Relaxed structures: Fm-3m NaI(100) on I-42d CuGaS2(110)

6 cells of NaI(100) on 3 of CuGaS2(110), with [001] along [1-11]; the film is strained by +1.0% and −4.5% in the plane and +1.1% along its normal. The learned potential PET-MAD placed the film on the substrate, for up to three pairs of terminations. DFT then relaxed up to 6 Å on each side of the interface, with the rest of the substrate held and the rest of the film rigid, and the same atoms of each slab alone.

The interface (36 Cu, 36 Ga, 36 I, 36 Na and 72 S atoms), relaxed in r2SCAN+rVV10:
216
Lattice="6.4373 0 0 0.2435 18.2918 0 0 0 53.76" pbc="T T F"
S 3.248 2.337 6.741
S 1.183 8.434 6.741
S 5.556 14.531 6.741
S 5.389 5.406 7.065
S 3.324 11.504 7.065
S 1.26 17.601 7.065
Ga 2.929 0.373 7.586
Cu 5.068 3.237 7.594
Ga 0.864 6.47 7.586
Cu 3.003 9.334 7.594
Ga 5.237 12.568 7.586
Cu 0.939 15.431 7.594
Cu 2.353 2.87 8.762
Cu 0.289 8.968 8.762
Cu 4.661 15.065 8.762
S 2.195 5.25 8.94
Ga 4.312 6.092 8.938
S 6.568 11.347 8.94
Ga 2.247 12.189 8.938
S 4.503 17.445 8.94
Ga 6.62 18.287 8.938
S 0.088 2.283 8.973
S 4.461 8.38 8.973
S 2.397 14.477 8.973
S 3.263 2.287 10.807
Ga 5.424 3.061 10.817
S 5.42 5.346 10.824
Cu 1.143 6.093 10.802
S 1.199 8.384 10.807
Ga 3.359 9.158 10.817
S 3.355 11.443 10.824
Cu 5.516 12.19 10.802
S 5.572 14.482 10.807
Ga 1.295 15.255 10.817
S 1.29 17.541 10.824
Cu 3.451 18.287 10.802
Cu 0 0 12.693
S 6.467 2.285 12.695
Ga 2.186 3.049 12.693
S 2.218 5.337 12.691
Cu 4.373 6.097 12.693
S 4.402 8.382 12.695
Ga 0.122 9.146 12.693
S 0.153 11.434 12.691
Cu 2.308 12.194 12.693
S 2.337 14.48 12.695
Ga 4.495 15.243 12.693
S 4.526 17.531 12.691
Ga 3.219 0 14.569
S 3.25 2.288 14.57
Cu 5.405 3.049 14.569
S 5.434 5.334 14.567
Ga 1.154 6.097 14.569
S 1.185 8.385 14.57
Cu 3.34 9.146 14.569
S 3.37 11.431 14.567
Ga 5.527 12.194 14.569
S 5.558 14.482 14.57
Cu 1.276 15.243 14.569
S 1.305 17.528 14.567
Ga 0 0 16.445
S 0.031 2.288 16.443
Cu 2.186 3.049 16.445
S 2.216 5.334 16.446
Ga 4.373 6.097 16.445
S 4.404 8.385 16.443
Cu 0.122 9.146 16.445
S 6.588 11.431 16.446
Ga 2.308 12.194 16.445
S 2.34 14.482 16.443
Cu 4.495 15.243 16.445
S 4.524 17.528 16.446
Cu 3.219 0 18.32
S 3.248 2.285 18.319
Ga 5.405 3.049 18.32
S 5.436 5.337 18.322
Cu 1.154 6.097 18.32
S 1.183 8.382 18.319
Ga 3.34 9.146 18.32
S 3.372 11.434 18.322
Cu 5.527 12.194 18.32
S 5.556 14.48 18.319
Ga 1.276 15.243 18.32
S 1.307 17.531 18.322
Cu 0 0 20.196
S 6.467 2.285 20.198
Ga 2.186 3.049 20.196
S 2.218 5.337 20.194
Cu 4.373 6.097 20.196
S 4.402 8.382 20.198
Ga 0.122 9.146 20.196
S 0.153 11.434 20.194
Cu 2.308 12.194 20.196
S 2.337 14.48 20.198
Ga 4.495 15.243 20.196
S 4.526 17.531 20.194
Ga 3.219 0 22.072
S 3.25 2.288 22.074
Cu 5.405 3.049 22.072
S 5.434 5.334 22.07
Ga 1.154 6.097 22.072
S 1.185 8.385 22.074
Cu 3.34 9.146 22.072
S 3.37 11.431 22.07
Ga 5.527 12.194 22.072
S 5.558 14.482 22.074
Cu 1.276 15.243 22.072
S 1.305 17.528 22.07
Ga 0.002 0.002 23.948
S 2.248 5.323 23.946
S 4.384 8.375 23.907
Cu 6.523 9.149 23.929
Ga 2.293 12.23 23.917
S 0.055 2.287 23.953
Cu 2.223 3.029 23.988
Ga 4.404 6.079 23.957
S 6.577 11.439 23.953
S 2.291 14.504 23.96
Cu 4.47 15.232 23.962
S 4.523 17.527 23.961
Ga 3.259 9.155 25.744
S 3.316 2.256 25.848
S 5.566 5.311 25.783
S 1.159 8.298 25.758
S 3.339 11.441 25.792
Ga 1.154 15.248 25.829
S 1.328 17.525 25.813
Ga 5.473 3.02 25.88
Cu 1.331 5.999 25.939
Cu 5.576 12.076 25.937
S 5.457 14.415 25.872
Cu 3.53 18.244 25.921
Ga 6.209 9.5 27.029
Cu 4.095 6.247 27.13
Cu 1.868 12.318 27.213
Cu 6.15 0.106 27.35
Ga 2.223 3.219 27.596
S 4.329 8.429 27.595
Ga 4.275 15.376 27.595
S 2.164 14.491 27.713
S 0.125 2.293 27.759
S 2.246 5.406 27.914
S 6.426 11.445 27.947
S 4.425 17.553 27.884
I 3.409 2.439 30.033
I 4.721 14.471 30.229
Na 3.499 5.525 30.643
Na 1.407 14.576 30.58
Na 0.246 2.429 30.698
Na 4.541 11.405 30.694
I 0.955 17.641 30.708
Na 4.15 17.649 30.651
I 0.297 5.443 31.047
Na 0.8 8.497 31.174
I 3.999 8.481 31.176
I 1.294 11.579 31.195
Na 0.921 17.648 33.942
I 4.138 17.659 33.887
I 0.589 2.37 34.027
Na 0.569 5.447 34.139
I 3.786 5.392 34.123
I 4.227 11.608 34.149
I 0.978 14.648 34.054
Na 3.796 2.398 34.237
Na 3.995 8.5 34.229
Na 0.994 11.57 34.233
Na 4.201 14.613 34.221
I 0.778 8.5 34.274
Na 0.705 2.408 37.369
I 3.924 2.408 37.369
I 0.746 5.456 37.369
Na 3.964 5.456 37.369
Na 0.786 8.505 37.369
I 4.005 8.505 37.369
I 0.827 11.553 37.369
Na 4.046 11.553 37.369
Na 0.868 14.602 37.369
I 4.086 14.602 37.369
I 0.908 17.651 37.369
Na 4.127 17.651 37.369
I 0.705 2.408 40.595
Na 3.924 2.408 40.595
Na 0.746 5.456 40.595
I 3.964 5.456 40.595
I 0.786 8.505 40.595
Na 4.005 8.505 40.595
Na 0.827 11.553 40.595
I 4.046 11.553 40.595
I 0.868 14.602 40.595
Na 4.086 14.602 40.595
Na 0.908 17.651 40.595
I 4.127 17.651 40.595
Na 0.72 2.411 43.846
I 3.93 2.41 43.771
I 0.752 5.459 43.771
Na 3.98 5.46 43.846
Na 0.802 8.508 43.846
I 4.011 8.507 43.771
I 0.833 11.556 43.771
Na 4.061 11.557 43.846
Na 0.883 14.606 43.846
I 4.092 14.604 43.771
I 0.914 17.653 43.771
Na 4.142 17.654 43.846
Na 3.935 2.414 46.885
Na 0.757 5.463 46.885
Na 4.016 8.511 46.885
Na 0.838 11.56 46.885
Na 4.097 14.609 46.885
Na 0.919 17.657 46.885
I 0.716 2.413 47.087
I 3.975 5.462 47.087
I 0.797 8.511 47.087
I 4.056 11.559 47.087
I 0.878 14.608 47.087
I 4.138 17.656 47.087

The strained slab of Fm-3m NaI(100) alone (36 I and 36 Na atoms), relaxed in r2SCAN+rVV10:
72
Lattice="6.4373 0 0 0.2435 18.2918 0 0 0 30.24" pbc="T T F"
I 3.918 2.398 7.025
I 0.734 5.448 7.014
I 3.997 8.498 7.018
I 0.821 11.55 7.017
I 4.078 14.596 7.022
I 0.907 17.646 7.018
Na 0.699 2.404 7.217
Na 3.95 5.45 7.216
Na 0.776 8.496 7.207
Na 4.038 11.55 7.213
Na 0.857 14.599 7.219
Na 4.129 17.644 7.212
Na 3.916 2.398 10.245
Na 0.728 5.451 10.238
Na 4.003 8.499 10.242
Na 0.815 11.543 10.24
Na 4.073 14.598 10.246
Na 0.917 17.645 10.235
I 0.694 2.403 10.33
I 3.951 5.451 10.328
I 0.777 8.496 10.321
I 4.035 11.549 10.328
I 0.853 14.598 10.33
I 4.119 17.645 10.325
Na 0.689 2.401 13.508
I 3.907 2.401 13.508
I 0.729 5.449 13.508
Na 3.948 5.449 13.508
Na 0.77 8.498 13.508
I 3.989 8.498 13.508
I 0.81 11.546 13.508
Na 4.029 11.546 13.508
Na 0.851 14.595 13.508
I 4.07 14.595 13.508
I 0.892 17.644 13.508
Na 4.11 17.644 13.508
I 0.689 2.401 16.734
Na 3.907 2.401 16.734
Na 0.729 5.449 16.734
I 3.948 5.449 16.734
I 0.77 8.498 16.734
Na 3.989 8.498 16.734
Na 0.81 11.546 16.734
I 4.029 11.546 16.734
I 0.851 14.595 16.734
Na 4.07 14.595 16.734
Na 0.892 17.644 16.734
I 4.11 17.644 16.734
I 3.913 2.403 19.91
I 0.735 5.452 19.91
I 3.995 8.5 19.91
I 0.817 11.549 19.91
I 4.076 14.597 19.91
I 0.898 17.646 19.91
Na 0.704 2.404 19.985
Na 3.963 5.453 19.985
Na 0.785 8.502 19.985
Na 4.044 11.55 19.985
Na 0.866 14.599 19.985
Na 4.125 17.647 19.985
Na 3.918 2.407 23.024
Na 0.74 5.456 23.024
Na 3.999 8.504 23.024
Na 0.821 11.553 23.024
Na 4.08 14.602 23.024
Na 0.902 17.65 23.024
I 0.7 2.406 23.226
I 3.959 5.455 23.226
I 0.781 8.503 23.226
I 4.04 11.552 23.226
I 0.862 14.601 23.226
I 4.121 17.649 23.226
